Relaxed structures from a DFT study of N on O's site in amorphous In-Ga-Zn oxide (In:Ga:Zn = 3:1:1)

They can include metastable forms and reference structures, such as a clean host or a free molecule. Learned potentials proposed many of the starting structures, and made any amorphous part.

A periodic cell (Ga14In42NO97Zn14, charge +1), relaxed in r2SCAN:
168
Lattice="12.9117 0 0 0 12.9117 0 0 0 12.9117" pbc="T T T"
O 7.932 2.811 0.014
O 0.652 3.402 0.016
O 2.447 5.423 0.009
O 10.659 3.135 0.142
O 12.285 5.952 0.258
O 10.128 7.968 0.332
O 2.103 8.19 0.357
In 12.137 1.79 0.615
O 10.807 12.845 0.684
O 9.021 5.655 0.809
O 4.833 8.965 0.805
O 7.963 12.428 0.804
In 6.016 11.217 0.888
Zn 8.597 9.066 1.036
In 3.634 6.892 1.098
O 3.748 11.572 1.095
O 0.8 0.471 1.162
In 12.516 11.652 1.181
O 12.167 9.57 1.322
In 3.965 0.849 1.418
In 7.034 1.49 1.437
In 0.884 5.141 1.466
Ga 7.213 6.146 1.519
In 9.233 3.703 1.641
O 2.99 2.772 1.717
In 10.921 6.453 1.719
Zn 0.883 8.475 1.846
O 5.382 6.318 2.1
O 5.75 0.089 2.267
O 7.576 7.82 2.41
O 9.305 10.264 2.42
In 9.495 12.446 2.398
O 8.94 1.693 2.525
O 5.816 2.994 2.503
O 10.851 4.555 2.594
O 0.164 6.876 2.69
O 7.782 4.83 2.8
O 2.779 5.758 2.778
In 5.511 8.519 2.795
Zn 2.732 11.383 2.764
In 4.08 4.101 2.987
N 1.993 9.648 3.005
O 6.274 10.463 2.968
O 12.246 1.777 3.119
Zn 11.011 9.646 3.096
O 11.53 11.687 3.098
O 2.883 0.306 3.234
In 1.497 2.039 3.157
O 0.799 4.086 3.337
O 3.254 8.85 3.325
O 10.223 7.495 3.391
Zn 7.998 10.242 3.89
Ga 6.707 3.887 3.952
Zn 6.176 12.275 3.969
In 11.771 3.68 4.167
In 1.337 6.041 4.346
In 8.362 7.301 4.322
O 8.232 12.204 4.265
Zn 9.146 2.072 4.404
O 3.185 2.8 4.529
In 12.196 0.076 4.565
O 11.896 9.03 4.722
O 5.186 4.597 4.798
O 7.28 2.385 4.884
Ga 11.34 7.315 4.881
O 5.571 8.145 4.88
In 0.879 9.818 4.897
O 1.127 0.948 5.143
O 12.191 5.737 5.115
In 3.328 0.79 5.342
O 9.943 3.591 5.339
O 7.577 5.716 5.336
O 10.434 0.878 5.398
O 5.054 12.607 5.423
O 1.707 7.82 5.514
In 3.68 8.667 5.473
O 8.147 9.117 5.458
O 2.716 10.561 5.632
Zn 5.742 6.328 5.714
O 12.833 11.46 5.877
O 12.413 3.046 6.195
O 9.97 7.247 6.168
In 9.126 12.406 6.196
In 3.551 4.006 6.28
O 1.68 5.05 6.339
In 9.047 5.073 6.648
O 3.961 6.262 6.616
Ga 0.809 1.921 6.69
Ga 6.996 2.169 6.656
O 10.114 10.749 6.771
Ga 9.604 8.939 6.946
Zn 6.648 9.116 6.875
Zn 10.553 2.441 6.962
O 2.596 2.118 7.102
In 12.609 5.016 7.053
O 7.568 0.396 7.219
O 5.309 1.781 7.274
In 2.141 7.02 7.513
Ga 2.59 10.632 7.472
In 5.45 12.479 7.474
O 7.946 3.419 7.556
O 6.136 7.287 7.585
O 3.392 8.944 7.665
In 12.017 10.894 7.706
O 3.298 12.311 7.717
O 10.803 4.384 7.835
O 0.096 6.883 7.859
O 5.866 10.514 7.943
O 4.58 4.21 8.128
O 8.291 9.133 8.229
O 10.039 1.096 8.287
O 0.294 1.196 8.321
O 1.016 10.255 8.347
Ga 4.842 6.058 8.399
O 11.031 8.99 8.502
O 8.741 5.803 8.61
In 2.263 0.799 8.883
Ga 5.041 2.622 8.921
In 7.459 7.42 9.219
In 8.078 0.753 9.328
Zn 7.405 4.298 9.271
O 3.329 6.777 9.304
Ga 10.13 4.743 9.523
Zn 4.059 8.682 9.521
In 12.161 7.444 9.648
O 11.84 11.704 9.625
O 5.987 12.816 9.583
In 11.579 0.985 9.773
O 6.153 5.743 9.776
O 3.749 1.821 9.912
O 6.673 2.518 9.883
In 9.681 9.852 9.913
In 6.399 10.755 10.044
O 8.387 11.557 10.201
O 5.877 8.735 10.342
O 11.165 3.279 10.381
In 0.784 10.6 10.432
O 0.687 6.009 10.491
O 2.175 12.374 10.493
O 10.867 6.077 10.602
O 8.746 8.116 10.688
O 8.766 4.369 10.832
O 2.591 9.257 10.753
O 9.409 1.105 10.989
O 12.529 8.874 11.13
In 4.44 0.219 11.154
In 2.253 7.055 11.33
O 12.707 0.982 11.55
In 12.362 4.632 11.582
Zn 5.402 5.597 11.561
Ga 9.478 2.847 11.669
O 5.006 11.169 11.696
Zn 6.262 2.751 11.838
O 4.733 3.883 11.937
In 9.1 6.494 11.861
O 10.333 10.443 11.867
O 4.34 7.145 11.954
Ga 1.36 0.156 12.134
In 9.309 12.218 12.135
Ga 5.957 8.343 12.248
O 2.902 1.168 12.437
O 1.058 11.182 12.525
In 2.827 3.336 12.558
O 6.913 6.694 12.572
Ga 11.402 9.112 12.571
O 5.567 1.117 12.733
In 3.127 10.039 12.681
O 7.2 9.707 12.796

A periodic cell (Ga14In42NO97Zn14, charge +1), relaxed in HSE06:
168
Lattice="12.9117 0 0 0 12.9117 0 0 0 12.9117" pbc="T T T"
O 7.911 2.822 0.021
O 2.438 5.431 0.034
O 10.621 3.1 0.163
O 12.246 5.901 0.279
O 10.149 7.965 0.329
O 2.12 8.201 0.374
In 12.137 1.799 0.489
O 10.803 12.838 0.646
O 9.016 5.662 0.828
O 4.836 8.99 0.799
O 7.972 12.421 0.785
In 6.013 11.199 0.883
In 3.625 6.887 1.107
Zn 8.61 9.049 1.052
O 3.743 11.586 1.068
O 0.754 0.522 1.153
In 12.507 11.687 1.172
O 12.174 9.609 1.303
In 3.979 0.871 1.416
In 7.038 1.464 1.407
In 0.874 5.144 1.458
Ga 7.204 6.155 1.537
In 9.215 3.698 1.646
O 2.951 2.763 1.717
In 10.906 6.434 1.732
Zn 0.887 8.502 1.857
O 5.376 6.392 2.102
O 5.753 0.069 2.237
O 7.588 7.815 2.444
O 9.313 10.277 2.418
In 9.498 12.451 2.37
O 8.92 1.68 2.523
O 5.732 2.92 2.494
O 10.797 4.554 2.636
O 0.183 6.873 2.67
Zn 2.751 11.391 2.737
O 7.706 4.765 2.756
O 2.794 5.75 2.799
In 5.51 8.516 2.796
In 4.022 4.065 3.011
N 2.003 9.663 3.03
O 6.255 10.456 2.964
In 1.455 2.021 3.14
Zn 11.032 9.679 3.074
O 11.524 11.73 3.086
O 2.873 0.325 3.209
O 12.242 1.771 3.225
O 0.781 4.086 3.302
O 3.239 8.874 3.33
O 10.229 7.491 3.389
Ga 6.652 3.804 3.901
Zn 7.986 10.246 3.865
Zn 6.158 12.281 3.958
In 11.774 3.683 4.173
O 8.22 12.201 4.246
In 1.335 6.042 4.332
Zn 9.157 2.058 4.407
In 8.389 7.34 4.351
O 3.141 2.813 4.538
In 12.184 0.075 4.6
O 11.93 9.03 4.672
O 5.189 4.567 4.782
O 7.285 2.368 4.88
Ga 11.35 7.331 4.868
O 5.542 8.148 4.884
In 0.886 9.826 4.907
O 12.2 5.753 5.106
O 1.139 0.915 5.165
In 3.323 0.811 5.304
O 7.607 5.768 5.344
O 10.413 0.849 5.432
O 9.954 3.576 5.352
O 5.034 12.629 5.42
O 1.721 7.812 5.509
In 3.668 8.688 5.46
O 8.144 9.146 5.462
Zn 5.742 6.317 5.691
O 2.702 10.558 5.659
O 12.798 11.436 5.885
O 12.437 3.058 6.205
O 9.998 7.29 6.163
In 9.1 12.359 6.157
In 3.545 4.009 6.288
O 1.677 5.051 6.32
In 9.034 5.048 6.644
O 3.97 6.213 6.623
Ga 0.84 1.935 6.682
Ga 7.015 2.15 6.652
O 10.108 10.753 6.808
Zn 6.641 9.096 6.886
Zn 10.569 2.445 6.97
In 12.608 5.034 7.037
Ga 9.601 8.949 6.955
O 2.631 2.097 7.084
O 7.602 0.387 7.22
O 5.342 1.759 7.282
O 7.938 3.416 7.544
In 2.161 7.008 7.497
Ga 2.591 10.61 7.497
In 5.447 12.481 7.471
O 6.12 7.276 7.599
O 3.401 8.926 7.658
In 12.018 10.885 7.732
O 10.812 4.412 7.832
O 3.324 12.264 7.781
O 0.132 6.863 7.89
O 5.897 10.532 7.934
O 4.578 4.183 8.129
O 8.292 9.091 8.239
O 0.343 1.247 8.331
O 10.058 1.154 8.344
Ga 4.837 6.031 8.399
O 1.016 10.234 8.362
O 11.024 9.006 8.541
O 8.735 5.786 8.6
In 2.286 0.782 8.877
Ga 5.056 2.601 8.917
In 7.444 7.385 9.215
In 8.092 0.742 9.328
Zn 7.417 4.287 9.274
O 3.33 6.767 9.297
Ga 10.144 4.761 9.523
Zn 4.062 8.66 9.525
O 11.927 11.754 9.611
O 6.007 12.821 9.576
In 11.624 0.998 9.743
In 12.184 7.472 9.652
O 6.146 5.725 9.776
O 3.768 1.795 9.901
O 6.679 2.52 9.886
In 9.619 9.792 9.927
In 6.387 10.765 10.031
O 8.383 11.533 10.196
O 11.181 3.313 10.404
O 5.877 8.748 10.354
In 0.797 10.619 10.438
O 0.698 6.063 10.527
O 2.193 12.377 10.499
O 10.875 6.109 10.585
O 8.704 8.068 10.697
O 8.784 4.383 10.839
O 2.603 9.265 10.771
O 9.37 1.106 11.006
O 12.544 8.896 11.134
In 4.451 0.22 11.156
In 2.268 7.081 11.348
O 12.738 0.987 11.509
In 12.383 4.673 11.553
Zn 5.398 5.604 11.565
Ga 9.458 2.847 11.672
O 5.032 11.188 11.694
Zn 6.241 2.76 11.835
O 10.319 10.429 11.833
In 9.111 6.48 11.879
O 4.711 3.893 11.95
O 4.333 7.146 11.969
Ga 1.383 0.162 12.126
In 9.306 12.205 12.113
Ga 5.967 8.345 12.257
O 2.91 1.178 12.441
O 1.056 11.213 12.534
In 2.82 3.344 12.571
O 6.906 6.69 12.593
Ga 11.405 9.127 12.564
O 5.559 1.127 12.73
In 3.143 10.037 12.683
O 7.206 9.694 12.823
O 0.653 3.417 12.872

A periodic cell (Ga14In42NO97Zn14, net moment 1 μB), relaxed in r2SCAN:
168
Lattice="12.9117 0 0 0 12.9117 0 0 0 12.9117" pbc="T T T"
O 7.925 2.814 0.011
O 0.659 3.406 0.029
O 2.45 5.433 0.016
O 10.661 3.091 0.156
O 12.274 5.955 0.245
O 10.07 7.935 0.301
O 2.121 8.229 0.458
In 12.137 1.732 0.622
O 10.933 12.748 0.695
O 8.986 5.611 0.811
O 4.862 8.793 0.848
In 6.096 11.303 0.846
O 8.039 12.451 0.771
Zn 8.556 9.036 1.039
In 3.694 6.886 1.091
O 3.839 11.499 1.142
O 0.854 0.521 1.187
O 12.035 9.56 1.28
In 3.965 0.787 1.445
In 7.07 1.493 1.444
In 12.79 11.568 1.431
In 0.888 5.186 1.46
Ga 7.16 6.022 1.491
O 3.053 2.767 1.714
In 9.268 3.692 1.674
In 10.914 6.471 1.698
O 5.331 5.802 1.852
Zn 0.862 8.588 1.904
O 5.792 0.1 2.277
O 7.413 7.72 2.398
O 9.306 10.228 2.39
In 9.561 12.426 2.369
O 8.99 1.684 2.528
O 5.893 2.934 2.537
O 10.901 4.572 2.57
O 0.159 6.935 2.675
O 2.809 5.852 2.803
In 4.169 4.165 2.888
O 7.848 4.829 2.885
In 5.543 8.735 2.866
N 1.159 10.316 2.855
O 6.469 10.561 2.93
Zn 2.969 11.174 2.922
O 12.264 1.791 3.128
In 1.536 2.033 3.125
Zn 11.009 9.628 3.073
O 2.921 0.238 3.244
O 11.469 11.703 3.183
O 0.833 4.105 3.305
O 10.173 7.464 3.382
O 3.606 9.379 3.352
Zn 8.124 10.267 3.947
Ga 6.729 3.852 3.976
Zn 6.269 12.313 3.983
In 11.808 3.697 4.155
In 1.342 6.077 4.321
In 8.303 7.222 4.268
O 8.318 12.225 4.298
Zn 9.174 2.078 4.409
O 3.219 2.805 4.482
In 12.195 0.119 4.59
O 5.204 4.603 4.768
O 11.784 9.038 4.781
O 7.31 2.356 4.915
Ga 11.293 7.301 4.876
In 0.728 9.941 4.917
O 5.59 8.195 4.966
O 1.146 0.952 5.126
O 12.204 5.756 5.093
In 3.366 0.799 5.288
O 9.964 3.625 5.321
O 10.455 0.938 5.444
O 7.546 5.724 5.405
O 1.742 7.911 5.404
In 3.66 8.868 5.384
O 8.193 9.054 5.43
O 5.068 12.557 5.409
O 2.557 10.676 5.644
Zn 5.702 6.339 5.726
O 12.712 11.535 5.985
O 12.442 3.068 6.184
In 3.553 4.01 6.23
O 9.983 7.187 6.206
In 9.189 12.437 6.245
O 1.675 5.077 6.286
O 3.95 6.195 6.618
Ga 0.839 1.935 6.667
Ga 7.026 2.144 6.685
In 9.062 5.077 6.654
Zn 6.609 9.056 6.831
Ga 9.582 8.901 6.917
O 10.049 10.736 6.885
Zn 10.577 2.46 6.967
In 12.623 5.045 7.038
O 2.63 2.103 7.069
O 7.583 0.373 7.242
O 5.331 1.748 7.273
In 2.169 7.075 7.423
Ga 2.523 10.653 7.493
In 5.453 12.453 7.465
O 7.988 3.393 7.569
O 6.076 7.26 7.617
O 3.39 8.986 7.606
O 10.831 4.389 7.84
O 0.135 6.908 7.848
In 11.965 10.888 7.801
O 3.315 12.281 7.773
O 5.897 10.492 7.916
O 4.566 4.166 8.113
O 8.263 9.046 8.201
O 10.06 1.083 8.288
O 0.316 1.261 8.32
Ga 4.802 6.007 8.411
O 0.983 10.219 8.389
O 11.014 8.968 8.537
O 8.732 5.773 8.624
In 2.265 0.8 8.878
Ga 5.042 2.593 8.916
In 7.408 7.364 9.216
In 8.084 0.716 9.345
Zn 7.409 4.264 9.277
O 3.298 6.795 9.264
Ga 10.141 4.739 9.526
Zn 4.043 8.668 9.493
O 5.962 12.792 9.58
In 12.185 7.448 9.65
O 11.907 11.763 9.687
In 11.611 1.023 9.776
O 6.122 5.68 9.781
O 3.747 1.809 9.912
O 6.681 2.482 9.881
In 9.567 9.779 9.875
In 6.377 10.74 10.028
O 8.368 11.551 10.182
O 5.857 8.724 10.333
O 11.178 3.277 10.384
O 0.69 6.008 10.503
In 0.794 10.601 10.481
O 2.184 12.379 10.496
O 10.869 6.08 10.597
O 8.664 8.068 10.694
O 8.778 4.351 10.836
O 2.597 9.237 10.775
O 9.433 1.098 10.991
In 4.421 0.19 11.145
O 12.542 8.865 11.154
In 2.246 7.066 11.344
O 12.754 1.024 11.546
In 12.375 4.62 11.586
Zn 5.387 5.552 11.587
Ga 9.469 2.834 11.689
O 4.995 11.136 11.693
Zn 6.245 2.69 11.838
O 10.254 10.373 11.783
O 4.715 3.824 11.897
In 9.076 6.454 11.856
O 4.324 7.122 11.907
In 9.429 12.212 12.126
Ga 1.37 0.154 12.153
Ga 5.963 8.309 12.235
O 2.932 1.14 12.458
O 6.904 6.663 12.542
Ga 11.346 9.115 12.545
In 2.818 3.322 12.573
O 1.129 11.188 12.556
O 5.604 1.03 12.726
In 3.161 10.027 12.706
O 7.169 9.697 12.803

A periodic cell (Ga14In42NO97Zn14, net moment 1 μB), relaxed in HSE06:
168
Lattice="12.9117 0 0 0 12.9117 0 0 0 12.9117" pbc="T T T"
O 7.911 2.822 0.015
O 2.434 5.441 0.038
O 10.633 3.051 0.172
O 12.231 5.911 0.265
O 10.078 7.934 0.31
In 12.142 1.733 0.53
O 2.133 8.237 0.459
O 10.929 12.746 0.667
O 8.977 5.611 0.825
In 6.096 11.298 0.846
O 8.047 12.442 0.758
O 4.854 8.764 0.867
In 3.692 6.875 1.096
Zn 8.555 9.022 1.061
O 3.841 11.504 1.123
O 0.818 0.544 1.169
O 12.041 9.592 1.257
In 3.987 0.817 1.442
In 7.076 1.477 1.422
In 0.872 5.193 1.45
In 12.776 11.593 1.407
Ga 7.139 6.001 1.507
O 3.03 2.779 1.714
In 9.26 3.679 1.674
In 10.888 6.447 1.712
O 5.309 5.741 1.804
Zn 0.849 8.592 1.884
O 5.8 0.081 2.248
In 9.568 12.432 2.347
O 7.377 7.691 2.434
O 9.314 10.235 2.396
O 8.977 1.669 2.527
O 5.822 2.852 2.531
O 10.86 4.563 2.602
O 0.161 6.931 2.656
O 2.825 5.872 2.827
In 4.148 4.171 2.885
O 7.795 4.745 2.851
In 5.525 8.754 2.881
N 1.148 10.32 2.866
O 6.46 10.561 2.93
Zn 2.968 11.205 2.899
In 1.522 2.048 3.124
Zn 11.033 9.659 3.054
O 2.924 0.277 3.219
O 12.286 1.798 3.203
O 11.479 11.74 3.164
O 0.819 4.124 3.278
O 10.158 7.451 3.385
O 3.603 9.411 3.363
Ga 6.686 3.764 3.934
Zn 8.117 10.28 3.935
Zn 6.257 12.327 3.976
In 11.814 3.704 4.162
In 1.337 6.087 4.307
In 8.304 7.266 4.291
O 8.313 12.227 4.288
Zn 9.187 2.069 4.414
O 3.192 2.835 4.48
In 12.199 0.125 4.607
O 11.808 9.034 4.736
O 5.218 4.579 4.754
O 7.318 2.329 4.916
Ga 11.288 7.312 4.866
In 0.727 9.951 4.926
O 5.56 8.196 4.973
O 1.163 0.931 5.144
O 12.207 5.772 5.087
In 3.372 0.838 5.253
O 9.981 3.614 5.336
O 7.576 5.77 5.412
O 1.748 7.904 5.405
In 3.64 8.876 5.375
O 8.184 9.078 5.436
O 5.054 12.59 5.409
O 10.45 0.914 5.466
Zn 5.709 6.328 5.715
O 2.537 10.661 5.672
O 12.679 11.518 5.986
O 12.469 3.08 6.194
In 3.55 4.021 6.229
O 10 7.221 6.209
In 9.176 12.406 6.214
O 1.674 5.086 6.269
O 3.962 6.165 6.622
Ga 0.869 1.944 6.664
Ga 7.049 2.131 6.689
In 9.06 5.07 6.651
Zn 6.591 9.042 6.846
Ga 9.572 8.91 6.927
O 10.045 10.738 6.901
Zn 10.593 2.468 6.974
In 12.626 5.063 7.023
O 2.663 2.09 7.051
O 7.62 0.369 7.251
O 5.365 1.732 7.283
In 2.186 7.061 7.414
Ga 2.526 10.63 7.515
In 5.449 12.459 7.465
O 7.987 3.401 7.555
O 6.068 7.252 7.633
O 3.392 8.968 7.605
O 10.843 4.418 7.838
In 11.964 10.883 7.816
O 3.337 12.237 7.826
O 0.166 6.889 7.88
O 5.919 10.512 7.91
O 4.567 4.147 8.108
O 8.261 9.022 8.213
O 10.084 1.135 8.336
O 0.363 1.288 8.326
Ga 4.802 5.987 8.412
O 0.981 10.216 8.404
O 8.733 5.763 8.618
O 11.008 8.983 8.563
In 2.289 0.781 8.87
Ga 5.054 2.58 8.912
In 7.404 7.34 9.217
In 8.096 0.705 9.348
Zn 7.423 4.258 9.277
O 3.303 6.782 9.257
Ga 10.156 4.755 9.527
Zn 4.046 8.644 9.503
O 5.978 12.794 9.578
In 12.195 7.47 9.652
O 11.952 11.789 9.672
In 11.65 1.032 9.753
O 6.123 5.669 9.781
O 3.765 1.781 9.899
O 6.688 2.483 9.878
In 9.533 9.746 9.886
In 6.368 10.747 10.017
O 8.363 11.533 10.18
O 5.859 8.738 10.349
O 11.198 3.307 10.401
O 0.695 6.058 10.539
In 0.802 10.613 10.485
O 2.196 12.382 10.501
O 10.874 6.107 10.586
O 8.645 8.037 10.699
O 8.796 4.359 10.84
O 2.607 9.243 10.792
O 9.402 1.097 11.005
In 4.433 0.191 11.15
O 12.539 8.887 11.152
In 2.256 7.087 11.362
O 12.776 1.019 11.513
In 12.391 4.652 11.564
Zn 5.382 5.554 11.589
Ga 9.457 2.833 11.691
O 5.018 11.151 11.697
Zn 6.228 2.7 11.832
O 10.238 10.368 11.767
O 4.687 3.826 11.881
In 9.08 6.447 11.873
O 4.316 7.12 11.911
Ga 1.391 0.157 12.146
In 9.425 12.207 12.111
Ga 5.966 8.301 12.249
O 2.941 1.147 12.465
Ga 11.337 9.124 12.539
In 2.811 3.331 12.584
O 6.901 6.657 12.558
O 1.133 11.202 12.556
O 5.598 1.043 12.724
In 3.168 10.025 12.712
O 7.154 9.681 12.844
O 0.658 3.416 12.895

A periodic cell (Ga14In42NO97Zn14, charge -1), relaxed in r2SCAN:
168
Lattice="12.9117 0 0 0 12.9117 0 0 0 12.9117" pbc="T T T"
O 0.649 3.415 0.017
O 2.458 5.479 0.048
O 10.66 3.085 0.152
O 12.27 5.949 0.259
O 10.074 7.931 0.263
O 2.095 8.277 0.458
In 12.124 1.71 0.61
O 8.028 12.432 0.745
O 10.928 12.737 0.676
O 8.979 5.622 0.813
O 4.918 9.022 0.823
In 6.037 11.204 0.868
Zn 8.581 9.044 0.986
O 3.789 11.581 1.143
O 0.846 0.524 1.187
In 3.624 7.025 1.306
O 11.995 9.542 1.275
In 4.027 0.889 1.416
In 7.092 1.458 1.374
In 0.888 5.181 1.47
Ga 7.148 6.013 1.494
In 12.774 11.545 1.488
O 3.023 2.805 1.68
In 9.264 3.694 1.655
In 10.917 6.494 1.697
O 5.308 5.826 1.841
Zn 0.872 8.653 1.949
O 5.817 0.061 2.213
In 9.536 12.433 2.343
O 7.452 7.699 2.408
O 9.266 10.224 2.366
O 8.975 1.684 2.506
O 5.819 2.843 2.506
O 10.85 4.603 2.594
O 0.165 6.96 2.684
O 7.787 4.74 2.827
O 2.709 5.693 2.785
N 1.155 10.409 2.822
Zn 2.717 11.426 2.773
In 4.166 4.17 2.858
In 5.604 8.647 2.896
O 6.378 10.536 2.983
O 12.22 1.77 3.116
In 1.507 2.053 3.091
Zn 10.988 9.652 3.081
O 2.973 0.392 3.226
O 3.623 8.293 3.189
O 11.348 11.729 3.215
O 0.752 4.075 3.313
O 10.212 7.507 3.376
Ga 6.692 3.764 3.92
Zn 8.088 10.302 3.915
Zn 6.233 12.348 3.958
In 11.756 3.675 4.149
In 1.31 6.046 4.326
In 8.363 7.312 4.304
O 8.273 12.253 4.28
Zn 9.165 2.037 4.396
O 3.206 2.88 4.472
In 12.196 0.101 4.584
O 5.245 4.606 4.756
O 11.786 9.081 4.805
In 0.775 9.943 4.829
O 7.295 2.309 4.891
Ga 11.336 7.333 4.876
O 1.148 0.977 5.094
O 12.175 5.744 5.098
O 5.716 8.288 5.089
In 3.39 0.891 5.288
O 9.933 3.59 5.325
In 3.636 8.52 5.294
O 7.602 5.771 5.365
O 1.615 7.853 5.448
O 8.28 9.138 5.417
O 5.078 12.638 5.397
O 10.451 0.917 5.458
O 2.722 10.451 5.496
Zn 5.773 6.336 5.734
O 12.822 11.537 5.967
O 12.421 3.064 6.18
In 3.555 4.071 6.194
O 9.998 7.209 6.191
In 9.158 12.411 6.21
O 1.664 5.071 6.334
O 3.93 6.291 6.51
Ga 0.843 1.951 6.643
In 9.061 5.083 6.642
Ga 7.018 2.148 6.67
Zn 6.563 9.078 6.814
Ga 9.605 8.93 6.906
O 10.08 10.773 6.917
O 2.633 2.125 7.047
Zn 10.567 2.445 6.962
In 12.6 5.035 7.038
O 7.584 0.385 7.237
O 5.321 1.768 7.258
Ga 2.59 10.574 7.351
O 7.944 3.427 7.543
In 2.133 7.066 7.475
In 5.443 12.462 7.451
O 6.082 7.218 7.624
O 3.406 8.915 7.608
O 3.281 12.262 7.633
O 10.807 4.383 7.835
In 12.03 10.873 7.76
O 0.102 6.88 7.88
O 5.893 10.511 7.933
O 4.575 4.217 8.059
O 8.254 9.049 8.166
O 10.054 1.119 8.317
O 0.326 1.266 8.295
O 1.053 10.218 8.33
Ga 4.809 6.035 8.425
O 11.027 8.975 8.522
O 8.724 5.78 8.617
In 2.272 0.753 8.822
Ga 5.022 2.631 8.886
In 7.404 7.38 9.217
In 8.076 0.729 9.341
Zn 7.391 4.294 9.27
O 3.305 6.768 9.285
Ga 10.131 4.746 9.521
Zn 4.018 8.673 9.498
O 11.966 11.764 9.641
O 5.95 12.812 9.566
In 12.181 7.453 9.674
In 11.63 1.015 9.76
O 6.109 5.7 9.821
In 9.564 9.793 9.836
O 3.729 1.816 9.853
O 6.66 2.511 9.855
In 6.363 10.759 10.046
O 8.362 11.56 10.159
O 5.841 8.735 10.33
O 11.173 3.286 10.385
In 0.836 10.607 10.441
O 0.702 6.035 10.537
O 2.211 12.387 10.476
O 10.866 6.078 10.6
O 8.69 8.07 10.663
O 8.771 4.356 10.827
O 2.602 9.248 10.781
O 9.414 1.097 10.996
In 4.414 0.235 11.134
O 12.562 8.882 11.142
In 2.246 7.088 11.438
O 12.757 1.026 11.531
In 12.374 4.632 11.587
Zn 5.335 5.62 11.636
Ga 9.48 2.838 11.671
O 10.27 10.378 11.736
O 4.99 11.187 11.7
Zn 6.241 2.77 11.811
O 4.682 3.865 11.83
In 9.058 6.463 11.855
O 4.316 7.19 12.034
In 9.42 12.197 12.112
Ga 1.373 0.158 12.156
Ga 5.944 8.347 12.247
O 2.921 1.177 12.433
Ga 11.356 9.127 12.527
O 1.119 11.202 12.532
In 2.799 3.373 12.551
O 6.906 6.7 12.557
O 5.589 1.122 12.694
O 7.223 9.72 12.735
In 3.139 10.069 12.716
O 7.923 2.834 12.898
